Relaxed structures: P3121 BeF2(10-10) on I-42d CuGaSe2(101)

3 cells of BeF2(10-10) on 2 of CuGaSe2(101), with [1-213] along [11-1]; the film is strained by +0.2% and −1.9% in the plane and +0.6% along its normal. The learned potential PET-MAD placed the film on the substrate, for up to three pairs of terminations. DFT then relaxed up to 6 Å on each side of the interface, with the rest of the substrate held and the rest of the film rigid, and the same atoms of each slab alone.

The interface (45 Be, 20 Cu, 90 F, 20 Ga and 40 Se atoms), relaxed in r2SCAN+rVV10:
215
Lattice="-2.7971 6.1885 0 -8.3915 -6.1885 0 0 0 57.6" pbc="T T F"
Se -7.374 1.667 6.51
Se -1.78 1.667 6.51
Cu -8.472 -5.806 7.201
Cu -5.675 0.382 7.201
Cu -8.714 -3.24 7.796
Cu -5.917 2.949 7.796
Se -9.686 -0.962 8.093
Se -4.092 -0.962 8.093
Ga -8.307 1.01 8.602
Ga -2.712 1.01 8.602
Se -6.971 -3.348 9.347
Se -4.174 2.841 9.347
Ga -5.59 -1.436 9.943
Ga -2.793 4.752 9.943
Se -6.996 0.419 10.582
Se -1.402 0.419 10.582
Cu -8.397 -3.923 11.185
Cu -5.6 2.265 11.185
Se -9.768 -2.063 11.809
Se -4.174 -2.063 11.809
Cu -8.392 -0.199 12.432
Cu -2.797 -0.199 12.432
Se -6.993 -4.535 13.037
Se -4.196 1.654 13.037
Ga -5.594 -2.662 13.68
Ga -2.797 3.527 13.68
Se -7.014 -0.798 14.304
Se -1.42 -0.798 14.304
Ga -8.392 -5.124 14.928
Ga -5.594 1.065 14.928
Se -6.993 2.938 15.571
Se -1.399 2.938 15.571
Cu -8.392 -1.397 16.175
Cu -2.797 -1.397 16.175
Se -9.768 0.466 16.799
Se -4.174 0.466 16.799
Cu -5.594 -3.859 17.423
Cu -2.797 2.329 17.423
Se -6.993 -2.006 18.027
Se -4.196 4.183 18.027
Ga -5.594 -0.133 18.67
Ga -2.797 6.055 18.67
Se -7.014 1.73 19.294
Se -1.42 1.73 19.294
Ga -8.392 -2.595 19.918
Ga -5.594 3.593 19.918
Se -9.79 -0.722 20.561
Se -4.196 -0.722 20.561
Cu -8.392 1.131 21.165
Cu -2.797 1.131 21.165
Se -6.971 -3.194 21.789
Se -4.174 2.994 21.789
Cu -5.594 -1.331 22.413
Cu -2.797 4.858 22.413
Se -6.993 0.523 23.017
Se -1.399 0.523 23.017
Ga -8.392 -3.793 23.661
Ga -5.594 2.396 23.661
Se -9.812 -1.93 24.284
Se -4.217 -1.93 24.284
Ga -8.392 -0.066 24.908
Ga -2.797 -0.066 24.908
Se -6.988 -4.385 25.552
Se -4.211 1.795 25.574
Cu -2.826 3.665 26.131
Cu -5.6 -2.521 26.173
Se -6.971 -0.643 26.797
Se -1.383 -0.642 26.75
Cu -8.327 -5.026 27.442
Cu -5.516 1.151 27.509
Se -9.708 -3.1 27.898
Se -6.986 3.015 28.014
Ga -2.866 -1.219 28.571
Ga -8.406 -1.172 28.692
Se -9.907 0.598 29.412
Se -4.221 0.56 29.46
Ga -2.824 2.468 29.624
Ga -5.752 -3.674 29.774
Se -4.031 4.438 30.22
Se -7.039 -1.779 30.576
F -1.561 2.281 31.09
F -7.512 1.558 31.274
Be -7.08 0.32 32.047
Be -2.066 -1.36 32.264
F -1.751 0.179 32.411
Be -1.106 1.653 32.419
F -7.956 -4.186 32.73
F -3.453 -1.924 32.731
F -5.716 0.518 32.709
F -8.072 -0.227 33.092
F -3.805 4.125 33.114
F -5.892 -2.531 33.473
F -1.78 2.315 33.624
Be -7.067 -3.533 33.868
F -10.465 -0.427 33.859
Be -4.456 -2.084 33.961
Be -5.127 0.638 34.147
F -4.12 1.792 34.225
Be -9.053 0.026 34.288
Be -3.23 4.878 34.319
F -4.474 -0.671 34.56
F -9.077 1.526 34.569
Be -2.782 2.349 34.771
F -7.99 -2.917 34.957
F -1.606 -0.549 34.966
F -4.016 -2.958 35.178
F -6.231 0.883 35.185
F -2.775 3.803 35.282
F -8.709 -0.658 35.62
F -2.32 1.578 36.005
Be -6.302 2.1 36.13
Be -8.117 -1.969 36.178
Be -1.642 0.243 36.274
F -8.568 -5.728 36.7
F -6.697 -1.657 36.707
F -4.922 2.542 36.712
F -9.013 -2.505 37.346
F -2.486 -0.442 37.346
F -7.148 1.621 37.346
F -6.821 -4.322 37.844
F -4.957 -0.196 37.844
F -3.092 3.929 37.844
Be -7.888 -5.415 38.039
Be -6.023 -1.289 38.039
Be -4.158 2.837 38.039
Be -10.053 -1.991 38.374
Be -3.527 0.072 38.374
Be -8.189 2.135 38.374
F -5.276 -2.534 38.57
F -9.938 -0.471 38.57
F -3.411 1.592 38.57
F -7.094 -0.865 39.073
F -0.568 1.198 39.073
F -5.229 3.261 39.073
F -9.786 -2.686 39.724
F -3.259 -0.623 39.724
F -7.921 1.44 39.724
Be -9.088 -3.973 40.225
Be -7.223 0.153 40.225
Be -5.359 4.278 40.225
F -7.661 -3.631 40.719
F -5.796 0.494 40.719
F -3.931 4.62 40.719
F -3.419 -2.505 41.365
F -8.081 -0.442 41.365
F -1.554 1.621 41.365
F -5.889 -2.259 41.864
F -10.551 -0.196 41.864
F -4.024 1.867 41.864
Be -6.955 -3.352 42.059
Be -5.09 0.774 42.059
Be -3.226 4.899 42.059
Be -4.459 -1.991 42.394
Be -9.121 0.072 42.394
Be -2.594 2.135 42.394
F -4.343 -0.471 42.589
F -9.005 1.592 42.589
F -2.478 3.655 42.589
F -8.027 -2.928 43.093
F -1.5 -0.865 43.093
F -6.162 1.198 43.093
F -4.191 -2.686 43.743
F -8.853 -0.623 43.743
F -2.327 1.44 43.743
Be -8.156 -1.91 44.245
Be -1.629 0.153 44.245
Be -6.291 2.216 44.245
F -8.593 -5.694 44.738
F -6.729 -1.568 44.738
F -4.864 2.557 44.738
F -9.013 -2.505 45.385
F -2.486 -0.442 45.385
F -7.148 1.621 45.385
F -6.821 -4.322 45.883
F -4.957 -0.196 45.883
F -3.092 3.929 45.883
Be -7.898 -5.411 46.083
Be -6.033 -1.285 46.083
Be -4.169 2.841 46.083
Be -10.046 -1.988 46.414
Be -3.52 0.075 46.414
Be -8.181 2.138 46.414
F -5.281 -2.527 46.619
F -9.943 -0.465 46.619
F -3.416 1.598 46.619
F -7.134 -0.885 47.101
F -0.608 1.177 47.101
F -5.27 3.24 47.101
F -9.731 -2.678 47.758
F -3.205 -0.616 47.758
F -7.867 1.447 47.758
Be -9.109 -4 48.267
Be -7.244 0.125 48.267
Be -5.38 4.251 48.267
F -7.707 -3.865 48.851
F -5.842 0.261 48.851
F -3.977 4.387 48.851
F -3.564 -2.458 49.364
F -8.226 -0.395 49.364
F -1.699 1.667 49.364
F -5.995 -2.551 50.029
F -10.657 -0.489 50.029
F -4.13 1.574 50.029
Be -4.676 -1.931 50.195
Be -9.338 0.132 50.195
Be -2.812 2.195 50.195
Be -7.271 -3.432 50.326
Be -5.406 0.694 50.326
Be -3.541 4.82 50.326
F -6.577 -4.765 50.909
F -4.713 -0.639 50.909
F -2.848 3.486 50.909
F -8.344 -2.811 51.058
F -1.817 -0.749 51.058
F -6.479 1.314 51.058

The strained slab of P3121 BeF2(10-10) alone (45 Be and 90 F atoms), relaxed in r2SCAN+rVV10:
135
Lattice="-2.7971 6.1885 0 -8.3915 -6.1885 0 0 0 33.6" pbc="T T F"
F -7.949 1.461 7.188
F -9.808 -2.521 7.339
F -3.301 -0.404 7.389
Be -7.332 0.509 8.007
Be -9.191 -3.554 8.054
Be -2.672 -1.454 8.073
F -7.712 -3.644 8.349
F -3.99 4.628 8.35
F -5.863 0.485 8.352
F -3.462 -2.449 8.919
F -8.118 -0.425 8.924
F -1.589 1.662 8.925
F -5.929 -2.236 9.499
F -10.588 -0.169 9.51
F -4.068 1.892 9.503
Be -6.952 -3.367 9.662
Be -5.096 0.765 9.659
Be -3.221 4.89 9.662
Be -4.495 -1.987 9.989
Be -9.146 0.064 9.983
Be -2.629 2.131 9.983
F -4.331 -0.469 10.194
F -8.969 1.586 10.166
F -2.458 3.652 10.182
F -8.02 -2.971 10.728
F -1.499 -0.901 10.724
F -6.164 1.167 10.724
F -4.201 -2.706 11.319
F -8.856 -0.646 11.32
F -2.337 1.416 11.317
Be -8.16 -1.921 11.855
Be -1.636 0.144 11.854
Be -6.298 2.209 11.855
F -8.608 -5.68 12.363
F -6.741 -1.557 12.363
F -4.879 2.573 12.363
F -9.023 -2.479 13.008
F -2.497 -0.416 13.008
F -7.158 1.647 13.008
F -6.831 -4.296 13.506
F -4.967 -0.17 13.506
F -3.102 3.956 13.506
Be -7.898 -5.388 13.701
Be -6.033 -1.263 13.701
Be -4.168 2.863 13.701
Be -10.063 -1.965 14.037
Be -3.537 0.098 14.037
Be -8.199 2.161 14.037
F -5.286 -2.508 14.232
F -9.947 -0.445 14.232
F -3.421 1.618 14.232
F -7.104 -0.839 14.736
F -0.578 1.224 14.736
F -5.239 3.287 14.736
F -9.796 -2.659 15.386
F -3.269 -0.597 15.386
F -7.931 1.466 15.386
Be -9.098 -3.947 15.887
Be -2.571 -1.884 15.887
Be -7.233 0.179 15.887
F -7.671 -3.605 16.381
F -5.806 0.521 16.381
F -3.941 4.646 16.381
F -3.429 -2.479 17.028
F -8.091 -0.416 17.028
F -1.564 1.647 17.028
F -5.899 -2.233 17.526
F -10.561 -0.17 17.526
F -4.034 1.893 17.526
Be -6.965 -3.326 17.721
Be -5.101 0.8 17.721
Be -3.236 4.926 17.721
Be -4.469 -1.965 18.056
Be -9.131 0.098 18.056
Be -2.604 2.161 18.056
F -6.218 -4.571 18.252
F -4.353 -0.445 18.252
F -2.489 3.681 18.252
F -8.037 -2.902 18.755
F -1.51 -0.839 18.755
F -6.172 1.224 18.755
F -4.202 -2.659 19.406
F -8.863 -0.597 19.406
F -2.337 1.466 19.406
Be -8.166 -1.884 19.907
Be -1.639 0.179 19.907
Be -6.301 2.242 19.907
F -8.603 -5.668 20.401
F -6.739 -1.542 20.401
F -4.874 2.583 20.401
F -9.023 -2.479 21.047
F -2.497 -0.416 21.047
F -7.158 1.647 21.047
F -6.831 -4.296 21.546
F -4.967 -0.17 21.546
F -3.102 3.956 21.546
Be -7.908 -5.384 21.745
Be -6.043 -1.259 21.745
Be -4.179 2.867 21.745
Be -10.056 -1.962 22.076
Be -3.53 0.101 22.076
Be -8.191 2.164 22.076
F -5.291 -2.501 22.281
F -9.953 -0.438 22.281
F -3.426 1.625 22.281
F -7.144 -0.859 22.763
F -0.618 1.204 22.763
F -5.28 3.266 22.763
F -9.741 -2.652 23.42
F -3.215 -0.589 23.42
F -7.877 1.473 23.42
Be -9.119 -3.974 23.929
Be -2.592 -1.911 23.929
Be -7.254 0.152 23.929
F -7.717 -3.838 24.513
F -5.852 0.287 24.513
F -3.987 4.413 24.513
F -3.574 -2.432 25.027
F -8.236 -0.369 25.027
F -1.709 1.694 25.027
F -6.005 -2.525 25.691
F -10.667 -0.462 25.691
F -4.14 1.601 25.691
Be -4.686 -1.905 25.857
Be -9.348 0.158 25.857
Be -2.822 2.221 25.857
Be -7.28 -3.405 25.988
Be -5.416 0.72 25.988
Be -3.551 4.846 25.988
F -6.587 -4.739 26.571
F -4.723 -0.613 26.571
F -2.858 3.512 26.571
F -8.354 -2.785 26.721
F -1.827 -0.722 26.721
F -6.489 1.341 26.721

The interface (45 Be, 20 Cu, 90 F, 20 Ga and 40 Se atoms), relaxed in r2SCAN+rVV10:
215
Lattice="-2.7971 6.1885 0 -8.3915 -6.1885 0 0 0 60.48" pbc="T T F"
Se -7.374 1.667 7.78
Se -1.78 1.667 7.78
Cu -8.472 -5.806 8.471
Cu -5.675 0.382 8.471
Cu -8.714 -3.24 9.066
Cu -5.917 2.949 9.066
Se -9.686 -0.962 9.363
Se -4.092 -0.962 9.363
Ga -8.307 1.01 9.872
Ga -2.712 1.01 9.872
Se -6.971 -3.348 10.617
Se -4.174 2.841 10.617
Ga -5.59 -1.436 11.213
Ga -2.793 4.752 11.213
Se -6.996 0.419 11.852
Se -1.402 0.419 11.852
Cu -8.397 -3.923 12.455
Cu -5.6 2.265 12.455
Se -9.768 -2.063 13.079
Se -4.174 -2.063 13.079
Cu -8.392 -0.199 13.703
Cu -2.797 -0.199 13.703
Se -6.993 -4.535 14.307
Se -4.196 1.654 14.307
Ga -5.594 -2.662 14.95
Ga -2.797 3.527 14.95
Se -7.014 -0.798 15.574
Se -1.42 -0.798 15.574
Ga -8.392 -5.124 16.198
Ga -5.594 1.065 16.198
Se -6.993 2.938 16.841
Se -1.399 2.938 16.841
Cu -8.392 -1.397 17.445
Cu -2.797 -1.397 17.445
Se -9.768 0.466 18.069
Se -4.174 0.466 18.069
Cu -5.594 -3.859 18.693
Cu -2.797 2.329 18.693
Se -6.993 -2.006 19.297
Se -4.196 4.183 19.297
Ga -5.594 -0.133 19.94
Ga -2.797 6.055 19.94
Se -7.014 1.73 20.564
Se -1.42 1.73 20.564
Ga -8.392 -2.595 21.188
Ga -5.594 3.593 21.188
Se -9.79 -0.722 21.831
Se -4.196 -0.722 21.831
Cu -8.392 1.131 22.435
Cu -2.797 1.131 22.435
Se -6.971 -3.194 23.059
Se -4.174 2.994 23.059
Cu -5.594 -1.331 23.683
Cu -2.797 4.858 23.683
Se -6.993 0.523 24.288
Se -1.399 0.523 24.288
Ga -8.392 -3.793 24.931
Ga -5.594 2.396 24.931
Se -9.812 -1.93 25.554
Se -4.217 -1.93 25.554
Ga -8.392 -0.066 26.178
Ga -2.797 -0.066 26.178
Se -6.999 -4.387 26.816
Se -4.207 1.787 26.831
Cu -5.639 -2.511 27.391
Cu -2.814 3.646 27.417
Se -1.361 -0.649 28.041
Se -7.003 -0.677 28.086
Cu -8.303 -5.04 28.722
Cu -5.544 1.128 28.727
Se -6.932 3.061 29.144
Se -1.373 3.011 29.231
Ga -2.854 -1.185 29.861
Ga -8.469 -1.252 29.963
Se -9.825 0.59 30.64
Se -4.271 0.56 30.673
Ga -5.662 -3.655 30.887
Ga -2.909 2.5 30.97
Se -4.346 4.218 31.723
Se -7.04 -1.942 31.783
F -7.198 2.757 32.382
F -1.935 2.284 32.702
F -8.151 0.525 33.31
F -10.362 -0.841 33.497
Be -4.58 -2.766 33.739
F -4.439 -1.186 33.659
Be -3.392 4.879 33.687
Be -7.383 -3.187 33.806
F -3.864 1.243 33.795
F -7.629 -4.675 33.935
Be -4.85 0.176 34.021
Be -9.393 0.283 34.027
Be -2.672 2.235 34.063
F -5.967 -2.98 34.368
F -1.573 -0.441 34.484
F -3.309 3.563 34.455
F -8.403 -2.402 34.601
F -6.365 2.985 34.795
F -5.886 0.551 35.01
F -1.964 1.779 35.348
F -9.006 -0.177 35.527
Be -1.588 0.363 35.813
Be -6.091 1.892 35.831
Be -8.342 -1.523 35.875
F -6.865 -1.427 36.366
F -0.198 0.391 36.432
F -4.754 2.328 36.461
F -2.619 -0.204 36.842
F -7.181 1.699 36.91
F -9.121 -2.287 36.975
F -6.859 -4.267 37.496
F -5.011 -0.109 37.553
F -3.169 4.018 37.555
Be -7.897 -5.374 37.738
Be -6.087 -1.223 37.677
Be -4.147 2.855 37.773
Be -3.559 0.173 38.039
Be -8.21 2.186 37.986
F -5.298 -2.473 38.137
Be -10.121 -1.882 38.064
F -9.966 -0.384 38.366
F -3.386 1.664 38.387
F -7.145 -0.817 38.714
F -0.618 1.246 38.714
F -5.28 3.309 38.714
F -9.836 -2.637 39.364
F -3.31 -0.575 39.364
F -7.972 1.488 39.364
Be -9.139 -3.925 39.866
Be -2.612 -1.862 39.866
Be -7.274 0.201 39.866
F -7.712 -3.583 40.359
F -5.847 0.543 40.359
F -3.982 4.668 40.359
F -3.469 -2.457 41.006
F -8.132 -0.394 41.006
F -1.605 1.669 41.006
F -5.94 -2.211 41.504
F -10.602 -0.148 41.504
F -4.075 1.915 41.504
Be -7.006 -3.304 41.7
Be -5.141 0.822 41.7
Be -3.276 4.948 41.7
Be -4.51 -1.943 42.035
Be -9.172 0.12 42.035
Be -2.645 2.183 42.035
F -6.259 -4.548 42.23
F -4.394 -0.423 42.23
F -2.529 3.703 42.23
F -8.077 -2.879 42.734
F -1.55 -0.817 42.734
F -6.213 1.246 42.734
F -4.242 -2.637 43.384
F -8.904 -0.574 43.384
F -2.377 1.488 43.384
Be -8.206 -1.862 43.886
Be -1.68 0.201 43.886
Be -6.342 2.264 43.886
F -6.779 -1.52 44.379
F -0.253 0.543 44.379
F -4.915 2.606 44.379
F -9.064 -2.457 45.026
F -2.537 -0.394 45.026
F -7.199 1.669 45.026
F -6.872 -4.274 45.524
F -5.007 -0.148 45.524
F -3.143 3.978 45.524
Be -7.938 -5.366 45.719
Be -6.074 -1.241 45.719
Be -4.209 2.885 45.719
Be -5.442 -4.005 46.054
Be -10.104 -1.942 46.054
Be -3.577 0.12 46.054
F -5.326 -2.486 46.249
F -9.988 -0.423 46.249
F -3.462 1.64 46.249
F -7.145 -0.817 46.753
F -0.618 1.246 46.753
F -5.28 3.309 46.753
F -9.857 -2.647 47.404
F -3.33 -0.584 47.404
F -7.992 1.479 47.404
Be -9.169 -3.937 47.912
Be -2.643 -1.874 47.912
Be -7.305 0.189 47.912
F -7.763 -3.584 48.458
F -5.898 0.541 48.458
F -4.034 4.667 48.458
F -3.516 -2.493 49.028
F -8.178 -0.431 49.028
F -1.651 1.632 49.028
F -5.969 -2.207 49.569
F -10.631 -0.144 49.569
F -4.104 1.919 49.569
Be -7.003 -3.331 49.771
Be -5.138 0.795 49.771
Be -3.273 4.92 49.771
Be -4.531 -1.958 50.077
Be -9.193 0.105 50.077
Be -2.666 2.167 50.077
F -6.231 -4.571 50.246
F -4.366 -0.446 50.246
F -2.501 3.68 50.246
F -8.019 -2.886 50.863
F -1.492 -0.823 50.863
F -6.154 1.24 50.863
F -4.234 -2.679 51.412
F -8.896 -0.616 51.412
F -2.369 1.447 51.412
Be -7.892 -1.679 51.787
Be -1.365 0.384 51.787
Be -6.027 2.446 51.787
F -6.824 -1.503 52.678
F -0.297 0.56 52.678
F -4.959 2.622 52.678

The strained slab of P3121 BeF2(10-10) alone (45 Be and 90 F atoms), relaxed in r2SCAN+rVV10:
135
Lattice="-2.7971 6.1885 0 -8.3915 -6.1885 0 0 0 33.6" pbc="T T F"
F -6.793 3.147 6.673
F -6.58 -3.052 7.315
F -9.295 -4.173 7.437
Be -5.016 -2.707 7.622
F -3.455 0.897 7.609
F -5.122 -1.051 7.828
F -8.028 0.538 7.811
F -10.312 -0.68 7.917
Be -7.842 -3.554 8.043
Be -4.809 0.348 8.07
Be -2.302 1.898 8.104
F -3.064 3.271 8.085
Be -3.081 4.726 8.303
Be -9.192 0.329 8.617
F -8.428 -2.421 8.906
F -7.329 -4.66 8.955
F -1.458 -0.858 8.991
F -4.53 -3.123 9.139
F -5.612 1.11 9.064
F -2.129 1.495 9.599
Be -6.357 2.206 9.947
F -8.904 -0.309 10.034
Be -8.253 -1.678 10.23
Be -1.628 0.163 10.201
F -6.778 -1.578 10.65
F -5.077 2.907 10.58
F -0.242 0.333 10.788
F -2.624 -0.398 11.219
F -7.159 1.666 11.202
F -9.075 -2.422 11.322
F -6.851 -4.302 11.802
F -5.043 -0.156 11.8
F -3.151 4.016 11.781
Be -4.277 2.955 11.903
Be -6.083 -1.274 11.986
Be -7.891 -5.397 12.056
Be -10.111 -1.919 12.347
Be -3.618 0.128 12.305
Be -8.19 2.157 12.267
F -3.518 1.664 12.35
F -5.291 -2.504 12.482
F -9.961 -0.422 12.658
F -7.149 -0.815 13.015
F -0.623 1.248 13.015
F -5.285 3.311 13.015
F -9.841 -2.636 13.665
F -3.314 -0.573 13.665
F -7.976 1.49 13.665
Be -9.143 -3.923 14.167
Be -2.617 -1.86 14.167
Be -7.279 0.203 14.167
F -7.716 -3.581 14.66
F -5.852 0.544 14.66
F -3.987 4.67 14.66
F -3.474 -2.455 15.307
F -8.136 -0.392 15.307
F -1.609 1.671 15.307
F -5.944 -2.209 15.805
F -10.606 -0.146 15.805
F -4.08 1.917 15.805
Be -7.011 -3.302 16
Be -5.146 0.824 16
Be -3.281 4.949 16
Be -4.514 -1.941 16.336
Be -9.176 0.122 16.336
Be -2.65 2.185 16.336
F -6.263 -4.547 16.531
F -4.399 -0.421 16.531
F -2.534 3.704 16.531
F -8.082 -2.878 17.035
F -1.555 -0.815 17.035
F -6.217 1.248 17.035
F -4.247 -2.636 17.685
F -8.909 -0.573 17.685
F -2.382 1.49 17.685
Be -8.211 -1.86 18.186
Be -1.684 0.203 18.186
Be -6.346 2.265 18.186
F -6.784 -1.519 18.68
F -0.257 0.544 18.68
F -4.919 2.607 18.68
F -9.068 -2.455 19.327
F -2.542 -0.392 19.327
F -7.204 1.671 19.327
F -6.877 -4.272 19.825
F -5.012 -0.146 19.825
F -3.147 3.979 19.825
Be -7.943 -5.365 20.02
Be -6.078 -1.239 20.02
Be -4.213 2.887 20.02
Be -5.447 -4.004 20.355
Be -10.109 -1.941 20.355
Be -3.582 0.122 20.355
F -5.331 -2.484 20.55
F -9.993 -0.421 20.55
F -3.466 1.642 20.55
F -7.149 -0.815 21.054
F -0.623 1.248 21.054
F -5.285 3.311 21.054
F -9.862 -2.645 21.705
F -3.335 -0.582 21.705
F -7.997 1.481 21.705
Be -9.174 -3.935 22.212
Be -2.647 -1.872 22.212
Be -7.309 0.191 22.212
F -7.768 -3.583 22.759
F -5.903 0.543 22.759
F -4.038 4.668 22.759
F -3.52 -2.492 23.329
F -8.182 -0.429 23.329
F -1.655 1.634 23.329
F -5.973 -2.205 23.87
F -10.636 -0.142 23.87
F -4.109 1.921 23.87
Be -7.008 -3.329 24.072
Be -5.143 0.796 24.072
Be -3.278 4.922 24.072
Be -4.536 -1.957 24.378
Be -9.198 0.106 24.378
Be -2.671 2.169 24.378
F -6.235 -4.57 24.547
F -4.371 -0.444 24.547
F -2.506 3.682 24.547
F -8.023 -2.885 25.164
F -1.497 -0.822 25.164
F -6.159 1.241 25.164
F -4.238 -2.677 25.713
F -8.9 -0.615 25.713
F -2.373 1.448 25.713
Be -7.896 -1.678 26.088
Be -1.37 0.385 26.088
Be -6.032 2.448 26.088
F -6.829 -1.502 26.979
F -0.302 0.561 26.979
F -4.964 2.624 26.979

The interface (45 Be, 20 Cu, 90 F, 20 Ga and 40 Se atoms), relaxed in r2SCAN+rVV10:
215
Lattice="-2.7971 6.1885 0 -8.3915 -6.1885 0 0 0 60.48" pbc="T T F"
Se -9.774 -0.883 7.687
Se -4.179 -0.883 7.687
Se -7.077 -3.274 8.699
Se -4.28 2.914 8.699
Ga -8.784 0.838 8.876
Ga -3.19 0.838 8.876
Ga -5.606 -1.532 9.472
Ga -2.809 4.657 9.472
Se -6.907 0.423 10.251
Se -1.313 0.423 10.251
Cu -8.279 -3.852 10.692
Cu -5.482 2.336 10.692
Se -9.787 -2.083 11.389
Se -4.193 -2.083 11.389
Cu -8.424 -0.21 12.005
Cu -2.83 -0.21 12.005
Se -6.998 -4.522 12.623
Se -4.201 1.666 12.623
Ga -5.594 -2.662 13.264
Ga -2.797 3.527 13.264
Se -7.014 -0.798 13.888
Se -1.42 -0.798 13.888
Ga -8.392 -5.124 14.512
Ga -5.594 1.065 14.512
Se -6.993 2.938 15.155
Se -1.399 2.938 15.155
Cu -8.392 -1.397 15.759
Cu -2.797 -1.397 15.759
Se -9.768 0.466 16.383
Se -4.174 0.466 16.383
Cu -5.594 -3.859 17.007
Cu -2.797 2.329 17.007
Se -6.993 -2.006 17.611
Se -4.196 4.183 17.611
Ga -5.594 -0.133 18.254
Ga -2.797 6.055 18.254
Se -7.014 1.73 18.878
Se -1.42 1.73 18.878
Ga -8.392 -2.595 19.502
Ga -5.594 3.593 19.502
Se -9.79 -0.722 20.145
Se -4.196 -0.722 20.145
Cu -8.392 1.131 20.749
Cu -2.797 1.131 20.749
Se -6.971 -3.194 21.373
Se -4.174 2.994 21.373
Cu -5.594 -1.331 21.997
Cu -2.797 4.858 21.997
Se -6.993 0.523 22.601
Se -1.399 0.523 22.601
Ga -8.392 -3.793 23.244
Ga -5.594 2.396 23.244
Se -9.812 -1.93 23.868
Se -4.217 -1.93 23.868
Ga -8.392 -0.066 24.492
Ga -2.797 -0.066 24.492
Se -6.993 -4.382 25.135
Se -4.196 1.806 25.135
Cu -5.594 -2.529 25.74
Cu -2.797 3.66 25.74
Se -6.971 -0.665 26.363
Se -1.377 -0.665 26.363
Cu -8.369 -5.015 26.995
Cu -5.555 1.172 27.014
Se -9.754 -3.135 27.561
Se -7.002 2.986 27.594
Ga -8.395 -1.267 28.214
Ga -2.815 -1.314 28.217
Se -4.062 0.685 28.843
Se -9.897 0.515 28.913
Ga -5.615 -3.842 29.498
Ga -2.688 2.609 29.523
Se -6.778 -1.76 29.939
Se -4.25 4.351 30.156
Cu -5.803 0.392 30.305
Cu -0.186 0.156 30.728
Cu -5.482 2.792 31.279
Cu -8.115 -2.741 31.5
Se -7.393 1.553 31.539
Se -1.447 2.03 31.471
F -3.054 5.784 32.83
F -6.92 -2.238 33.102
F -4.729 2.154 33.158
F -9.04 -0.477 33.508
Be -8.109 0.685 33.731
F -4.461 -2.496 33.79
Be -1.589 2.48 33.757
Be -10.536 -0.814 33.91
Be -6.015 -2.774 34.128
F -2.531 1.337 34.101
Be -4.058 1.436 34.246
F -2.187 3.825 34.157
F -6.046 -4.31 34.343
Be -3.644 -1.39 34.292
F -4.375 -0.117 34.404
F -8.713 -3.958 34.608
F -6.943 0.3 34.661
F -2.297 -1.664 34.848
F -10.821 -0.102 35.3
F -6.213 -2.038 35.496
F -4.355 2.111 35.62
Be -8.594 -4.949 35.809
Be -6.827 -0.672 35.882
Be -4.929 3.465 36.012
F -8.255 -0.911 36.428
F -1.615 1.031 36.441
F -6.4 3.245 36.468
F -7.714 -4.32 36.941
F -5.923 -0.081 37.008
F -4.043 4.09 37.088
F -3.462 -0.317 37.549
F -9.96 -2.395 37.57
F -8.1 1.73 37.602
Be -2.376 0.777 37.741
Be -8.927 -1.271 37.764
Be -7.088 2.863 37.799
Be -6.755 -4.734 38.08
Be -4.905 -0.575 38.074
Be -2.999 3.538 38.095
F -5.045 -2.091 38.331
F -9.685 -0.057 38.343
F -3.14 2.018 38.27
F -7.836 -1.694 38.778
F -1.31 0.368 38.778
F -5.971 2.431 38.778
F -7.009 -3.999 39.428
F -5.144 0.126 39.428
F -3.28 4.252 39.428
Be -7.707 -2.712 39.93
Be -1.18 -0.649 39.93
Be -5.842 1.414 39.93
F -9.134 -3.054 40.423
F -2.607 -0.991 40.423
F -7.269 1.072 40.423
F -6.85 -2.117 41.07
F -0.323 -0.054 41.07
F -4.985 2.008 41.07
F -4.38 -2.363 41.568
F -9.041 -0.3 41.568
F -2.515 1.762 41.568
Be -3.313 -1.27 41.764
Be -7.975 0.792 41.764
Be -1.448 2.855 41.764
Be -5.809 -2.631 42.099
Be -10.471 -0.568 42.099
Be -3.945 1.494 42.099
F -5.925 -4.151 42.294
F -4.061 -0.025 42.294
F -2.196 4.1 42.294
F -8.769 -3.757 42.798
F -6.904 0.368 42.798
F -5.039 4.494 42.798
F -6.077 -1.937 43.448
F -10.739 0.126 43.448
F -4.212 2.189 43.448
Be -8.639 -4.775 43.95
Be -6.775 -0.649 43.95
Be -4.91 3.477 43.95
F -8.202 -0.991 44.443
F -1.675 1.072 44.443
F -6.337 3.135 44.443
F -7.782 -4.18 45.09
F -5.917 -0.054 45.09
F -4.053 4.071 45.09
F -9.974 -2.363 45.588
F -3.447 -0.3 45.588
F -8.109 1.762 45.588
Be -8.907 -1.27 45.783
Be -2.381 0.792 45.783
Be -7.043 2.855 45.783
Be -6.742 -4.694 46.118
Be -4.877 -0.569 46.118
Be -3.012 3.557 46.118
F -4.993 -2.088 46.314
F -9.655 -0.025 46.314
F -3.128 2.037 46.314
F -7.836 -1.694 46.817
F -1.31 0.368 46.817
F -5.971 2.431 46.817
F -6.989 -3.99 47.468
F -5.124 0.136 47.468
F -3.259 4.261 47.468
Be -7.676 -2.7 47.976
Be -1.15 -0.637 47.976
Be -5.812 1.426 47.976
F -9.083 -3.052 48.522
F -2.556 -0.989 48.522
F -7.218 1.073 48.522
F -6.803 -2.08 49.092
F -0.277 -0.018 49.092
F -4.939 2.045 49.092
F -4.35 -2.367 49.633
F -9.012 -0.305 49.633
F -2.485 1.758 49.633
Be -3.316 -1.243 49.836
Be -7.978 0.82 49.836
Be -1.451 2.883 49.836
Be -5.788 -2.616 50.141
Be -10.45 -0.553 50.141
Be -3.923 1.51 50.141
F -5.953 -4.128 50.31
F -4.088 -0.002 50.31
F -2.224 4.123 50.31
F -8.827 -3.751 50.927
F -2.3 -1.688 50.927
F -6.962 0.375 50.927
F -6.086 -1.895 51.476
F -10.747 0.168 51.476
F -4.221 2.231 51.476
Be -7.089 -0.832 51.851
Be -0.563 1.231 51.851
Be -5.225 3.294 51.851
F -8.157 -1.008 52.742
F -1.63 1.055 52.742
F -6.292 3.118 52.742
